Relaxed structures: Fm-3m Al(100) on Cmce Ba2PdF6(100)

5 cells of Al(100) on 1 of Ba2PdF6(100), with [031] along [001]; the film is strained by −2.4% and −2.4% in the plane and +2.8% along its normal. The learned potential PET-MAD placed the film on the substrate, for up to three pairs of terminations. DFT then relaxed up to 6 Å on each side of the interface, with the rest of the substrate held and the rest of the film rigid, and the same atoms of each slab alone.

The interface (Al30Ba12F36Pd6), relaxed in r2SCAN+rVV10:
84
Lattice="6.1398 0 0 0 6.141 0 0 0 50.4" pbc="T T F"
F 1.495 1.486 6.54
F 4.655 4.646 6.545
Ba 0.005 3.067 7.764
Ba 3.072 6.137 7.763
F 5.14 1 9.109
F 1.003 5.144 9.104
F 2.086 2.078 9.167
F 4.071 4.059 9.173
Pd 0.001 0 10.518
Pd 3.074 3.067 10.547
F 5.154 0.982 11.933
F 2.084 2.089 11.933
F 4.056 4.052 11.933
F 0.986 5.159 11.933
Ba 3.07 0 13.262
Ba 0 3.071 13.262
F 1.535 1.502 14.792
F 4.605 1.568 14.792
F 1.535 4.573 14.792
F 4.605 4.639 14.792
Ba 0 0 16.321
Ba 3.07 3.071 16.321
F 4.056 0.982 17.651
F 0.986 2.089 17.651
F 5.154 4.052 17.651
F 2.084 5.159 17.651
Pd 3.07 0 19.054
Pd 0 3.071 19.054
F 4.056 0.982 20.458
F 0.986 2.089 20.458
F 5.154 4.052 20.458
F 2.084 5.159 20.458
Ba 0 0 21.788
Ba 3.07 3.071 21.788
F 1.535 1.502 23.317
F 4.605 1.568 23.317
F 1.535 4.573 23.317
F 4.605 4.639 23.317
Ba 3.07 0 24.846
Ba 0 3.071 24.846
F 5.133 1.014 26.213
F 2.064 2.077 26.203
F 4.077 4.065 26.204
F 1.004 5.13 26.21
Pd 3.071 3.069 27.617
Pd 6.138 6.139 27.634
F 5.166 1.069 29.113
F 2.049 2.14 29.119
F 4.098 3.993 29.118
F 0.97 5.06 29.109
Ba 3.068 6.134 30.013
Ba 0.001 3.064 30.319
F 1.135 0.86 31.656
F 4.993 5.253 31.658
Al 1.258 0.642 33.425
Al 4.87 5.466 33.428
Al 3.74 1.868 33.63
Al 2.386 4.241 33.63
Al 6.133 3.054 33.832
Al 5.514 1.173 35.628
Al 0.612 4.934 35.628
Al 3.063 6.124 35.581
Al 1.853 2.416 35.655
Al 4.273 3.692 35.655
Al 1.231 0.596 37.654
Al 3.695 1.823 37.666
Al 6.133 3.054 37.651
Al 2.432 4.284 37.666
Al 4.896 5.512 37.654
Al 5.519 1.211 39.682
Al 1.835 2.44 39.682
Al 4.291 3.668 39.682
Al 0.607 4.896 39.682
Al 3.063 6.124 39.682
Al 1.218 0.596 41.738
Al 3.674 1.824 41.738
Al 6.13 3.052 41.738
Al 2.446 4.28 41.738
Al 4.902 5.509 41.738
Al 5.517 1.209 43.802
Al 1.833 2.437 43.802
Al 4.289 3.665 43.802
Al 0.605 4.894 43.802
Al 3.061 6.122 43.802

The strained slab of Fm-3m Al(100) alone (Al30), relaxed in r2SCAN+rVV10:
30
Lattice="6.1398 0 0 0 6.141 0 0 0 24" pbc="T T F"
Al 1.225 0.596 6.952
Al 3.681 1.824 6.952
Al 6.137 3.052 6.952
Al 2.453 4.28 6.952
Al 4.909 5.508 6.952
Al 5.523 1.21 8.989
Al 1.839 2.438 8.989
Al 4.295 3.666 8.989
Al 0.611 4.894 8.989
Al 3.067 6.123 8.989
Al 1.225 0.596 11.006
Al 3.681 1.824 11.006
Al 6.137 3.052 11.006
Al 2.453 4.28 11.006
Al 4.909 5.508 11.006
Al 5.523 1.21 13.023
Al 1.839 2.438 13.023
Al 4.295 3.666 13.023
Al 0.611 4.894 13.023
Al 3.067 6.123 13.023
Al 1.222 0.594 15.079
Al 3.678 1.823 15.079
Al 6.134 3.051 15.079
Al 2.45 4.279 15.079
Al 4.906 5.507 15.079
Al 5.521 1.208 17.143
Al 1.837 2.436 17.143
Al 4.293 3.664 17.143
Al 0.609 4.892 17.143
Al 3.065 6.12 17.143
